Relaxed structures: Zr2Zn3In3

In Zr2Zn3In3, one Zr atom in 8 was replaced by Mo or Hf. All runs used one cell of 32 atoms, in which the atoms and the lattice relaxed.

Zr2Zn3In3 (Pmmm), relaxed in r2SCAN:
{"group": "Pmmm", "cell": {"a": 4.247, "b": 4.252, "c": 8.425}, "sites": [["In", "1d", 0.5, 0, 0.5], ["In", "2t", 0.5, 0.5, 0.2332], ["Zn", "1b", 0.5, 0, 0], ["Zn", "1e", 0, 0.5, 0], ["Zn", "1g", 0, 0.5, 0.5], ["Zr", "2q", 0, 0, 0.2447]]}

Zr2Zn3In3 (Pmmm), relaxed in PBEsol:
{"group": "Pmmm", "cell": {"a": 4.212, "b": 4.216, "c": 8.355}, "sites": [["In", "1d", 0.5, 0, 0.5], ["In", "2t", 0.5, 0.5, 0.2332], ["Zn", "1b", 0.5, 0, 0], ["Zn", "1e", 0, 0.5, 0], ["Zn", "1g", 0, 0.5, 0.5], ["Zr", "2q", 0, 0, 0.2447]]}

Zr2Zn3In3 (Pmmm), relaxed in HSE06:
{"group": "Pmmm", "cell": {"a": 4.254, "b": 4.262, "c": 8.471}, "sites": [["In", "1d", 0.5, 0, 0.5], ["In", "2t", 0.5, 0.5, 0.2345], ["Zn", "1b", 0.5, 0, 0], ["Zn", "1e", 0, 0.5, 0], ["Zn", "1g", 0, 0.5, 0.5], ["Zr", "2q", 0, 0, 0.2461]]}

Zr2Zn3In3 (Pmmm), relaxed in HISS:
{"group": "Pmmm", "cell": {"a": 4.242, "b": 4.247, "c": 8.44}, "sites": [["In", "1d", 0.5, 0, 0.5], ["In", "2t", 0.5, 0.5, 0.2345], ["Zn", "1b", 0.5, 0, 0], ["Zn", "1e", 0, 0.5, 0], ["Zn", "1g", 0, 0.5, 0.5], ["Zr", "2q", 0, 0, 0.2461]]}

Mo substituting for Zr in Zr2Zn3In3 (Pmmm), 1 in 8, relaxed in r2SCAN:
{"group": "Fmm2", "cell": {"a": 8.45, "b": 16.895, "c": 16.782}, "sites": [["In", "8c", 0, 0.1222, 0.7516], ["In", "8c", 0, 0.1253, 0.2502], ["In", "16e", 0.2467, 0.1233, 0.8832], ["In", "16e", 0.2496, 0.1251, 0.6165], ["Mo", "4a", 0, 0, 0.879], ["Zn", "8b", 0.25, 0.25, 0.2502], ["Zn", "8b", 0.25, 0.25, 0.4995], ["Zn", "8c", 0, 0.1216, 0.9986], ["Zn", "8c", 0, 0.126, 0.4997], ["Zn", "8d", 0.2446, 0, 0.9985], ["Zn", "8d", 0.2475, 0, 0.7521], ["Zr", "4a", 0, 0, 0.1242], ["Zr", "4a", 0, 0, 0.3783], ["Zr", "4a", 0, 0, 0.6193], ["Zr", "8c", 0, 0.249, 0.3777], ["Zr", "8c", 0, 0.2499, 0.1222]]}

Mo substituting for Zr in Zr2Zn3In3 (Pmmm), 1 in 8, relaxed in PBEsol:
{"group": "Fmm2", "cell": {"a": 8.385, "b": 16.759, "c": 16.646}, "sites": [["In", "8c", 0, 0.1223, 0.7515], ["In", "8c", 0, 0.1252, 0.2502], ["In", "16e", 0.2467, 0.1234, 0.8832], ["In", "16e", 0.2496, 0.1251, 0.6166], ["Mo", "4a", 0, 0, 0.879], ["Zn", "8b", 0.25, 0.25, 0.2502], ["Zn", "8b", 0.25, 0.25, 0.4995], ["Zn", "8c", 0, 0.122, 0.9988], ["Zn", "8c", 0, 0.1259, 0.4997], ["Zn", "8d", 0.2447, 0, 0.9986], ["Zn", "8d", 0.2474, 0, 0.7518], ["Zr", "4a", 0, 0, 0.1241], ["Zr", "4a", 0, 0, 0.3782], ["Zr", "4a", 0, 0, 0.6192], ["Zr", "8c", 0, 0.2488, 0.3777], ["Zr", "8c", 0, 0.25, 0.1223]]}

Mo substituting for Zr in Zr2Zn3In3 (Pmmm), 1 in 8, relaxed in HSE06:
{"group": "Fmm2", "cell": {"a": 8.472, "b": 16.903, "c": 16.874}, "sites": [["In", "8c", 0, 0.1224, 0.7516], ["In", "8c", 0, 0.1254, 0.2502], ["In", "16e", 0.2469, 0.1233, 0.8826], ["In", "16e", 0.2496, 0.1251, 0.6171], ["Mo", "4a", 0, 0, 0.8781], ["Zn", "8b", 0.25, 0.25, 0.2502], ["Zn", "8b", 0.25, 0.25, 0.4995], ["Zn", "8c", 0, 0.1216, 0.9985], ["Zn", "8c", 0, 0.126, 0.4998], ["Zn", "8d", 0.2452, 0, 0.9983], ["Zn", "8d", 0.2478, 0, 0.7523], ["Zr", "4a", 0, 0, 0.1248], ["Zr", "4a", 0, 0, 0.3777], ["Zr", "4a", 0, 0, 0.6202], ["Zr", "8c", 0, 0.2491, 0.3771], ["Zr", "8c", 0, 0.2499, 0.1228]]}

Mo substituting for Zr in Zr2Zn3In3 (Pmmm), 1 in 8, relaxed in HISS:
{"group": "Fmm2", "cell": {"a": 8.442, "b": 16.859, "c": 16.807}, "sites": [["In", "8c", 0, 0.1225, 0.2484], ["In", "8c", 0, 0.1254, 0.7498], ["In", "16e", 0.2469, 0.1232, 0.1174], ["In", "16e", 0.2496, 0.1251, 0.3829], ["Mo", "4a", 0, 0, 0.1221], ["Zn", "8b", 0.25, 0.25, 0.0005], ["Zn", "8b", 0.25, 0.25, 0.2498], ["Zn", "8c", 0, 0.1215, 0.0015], ["Zn", "8c", 0, 0.126, 0.5002], ["Zn", "8d", 0.2449, 0, 0.0017], ["Zn", "8d", 0.2478, 0, 0.2476], ["Zr", "4a", 0, 0, 0.3797], ["Zr", "4a", 0, 0, 0.6223], ["Zr", "4a", 0, 0, 0.8752], ["Zr", "8c", 0, 0.2492, 0.6229], ["Zr", "8c", 0, 0.2498, 0.8773]]}

Hf substituting for Zr in Zr2Zn3In3 (Pmmm), 1 in 8, relaxed in r2SCAN:
{"group": "Fmm2", "cell": {"a": 8.497, "b": 16.976, "c": 16.834}, "sites": [["Hf", "4a", 0, 0, 0.8781], ["In", "8c", 0, 0.1247, 0.7502], ["In", "8c", 0, 0.1249, 0.25], ["In", "16e", 0.2495, 0.1248, 0.8833], ["In", "16e", 0.25, 0.125, 0.1166], ["Zn", "8b", 0.25, 0.25, 0.25], ["Zn", "8b", 0.25, 0.25, 0.4999], ["Zn", "8c", 0, 0.1244, 0.9996], ["Zn", "8c", 0, 0.125, 0.4999], ["Zn", "8d", 0.2488, 0, 0.9997], ["Zn", "8d", 0.249, 0, 0.7506], ["Zr", "4a", 0, 0, 0.1225], ["Zr", "4a", 0, 0, 0.3777], ["Zr", "4a", 0, 0, 0.6221], ["Zr", "8c", 0, 0.2497, 0.3777], ["Zr", "8c", 0, 0.25, 0.6223]]}

Hf substituting for Zr in Zr2Zn3In3 (Pmmm), 1 in 8, relaxed in PBEsol:
{"group": "Fmm2", "cell": {"a": 8.427, "b": 16.842, "c": 16.696}, "sites": [["Hf", "4a", 0, 0, 0.8781], ["In", "8c", 0, 0.1248, 0.7502], ["In", "8c", 0, 0.1249, 0.25], ["In", "16e", 0.2496, 0.1248, 0.8833], ["In", "16e", 0.25, 0.125, 0.1166], ["Zn", "8b", 0.25, 0.25, 0.25], ["Zn", "8b", 0.25, 0.25, 0.5], ["Zn", "8c", 0, 0.1245, 0.9997], ["Zn", "8c", 0, 0.125, 0.4999], ["Zn", "8d", 0.249, 0, 0.9997], ["Zn", "8d", 0.2491, 0, 0.7505], ["Zr", "4a", 0, 0, 0.1225], ["Zr", "4a", 0, 0, 0.3777], ["Zr", "4a", 0, 0, 0.6221], ["Zr", "8c", 0, 0.2497, 0.3777], ["Zr", "8c", 0, 0.25, 0.6223]]}

Hf substituting for Zr in Zr2Zn3In3 (Pmmm), 1 in 8, relaxed in HSE06:
{"group": "Fmm2", "cell": {"a": 8.518, "b": 17.008, "c": 16.936}, "sites": [["Hf", "4a", 0, 0, 0.8774], ["In", "8c", 0, 0.1249, 0.7502], ["In", "8c", 0, 0.1249, 0.25], ["In", "16e", 0.2497, 0.1249, 0.8827], ["In", "16e", 0.25, 0.125, 0.1172], ["Zn", "8b", 0.25, 0.25, 0.25], ["Zn", "8b", 0.25, 0.25, 0.5], ["Zn", "8c", 0, 0.1248, 0.9998], ["Zn", "8c", 0, 0.1249, 0.5], ["Zn", "8d", 0.2495, 0, 0.7503], ["Zn", "8d", 0.2495, 0, 0.9998], ["Zr", "4a", 0, 0, 0.123], ["Zr", "4a", 0, 0, 0.377], ["Zr", "4a", 0, 0, 0.623], ["Zr", "8c", 0, 0.2497, 0.377], ["Zr", "8c", 0, 0.25, 0.623]]}

Hf substituting for Zr in Zr2Zn3In3 (Pmmm), 1 in 8, relaxed in HISS:
{"group": "Fmm2", "cell": {"a": 8.489, "b": 16.96, "c": 16.871}, "sites": [["Hf", "4a", 0, 0, 0.8774], ["In", "8c", 0, 0.1248, 0.7502], ["In", "8c", 0, 0.1249, 0.25], ["In", "16e", 0.2496, 0.1249, 0.8827], ["In", "16e", 0.25, 0.125, 0.1172], ["Zn", "8b", 0.25, 0.25, 0.25], ["Zn", "8b", 0.25, 0.25, 0.5], ["Zn", "8c", 0, 0.1247, 0.9997], ["Zn", "8c", 0, 0.1249, 0.5], ["Zn", "8d", 0.2494, 0, 0.9998], ["Zn", "8d", 0.2495, 0, 0.7503], ["Zr", "4a", 0, 0, 0.123], ["Zr", "4a", 0, 0, 0.377], ["Zr", "4a", 0, 0, 0.623], ["Zr", "8c", 0, 0.2497, 0.377], ["Zr", "8c", 0, 0.25, 0.623]]}
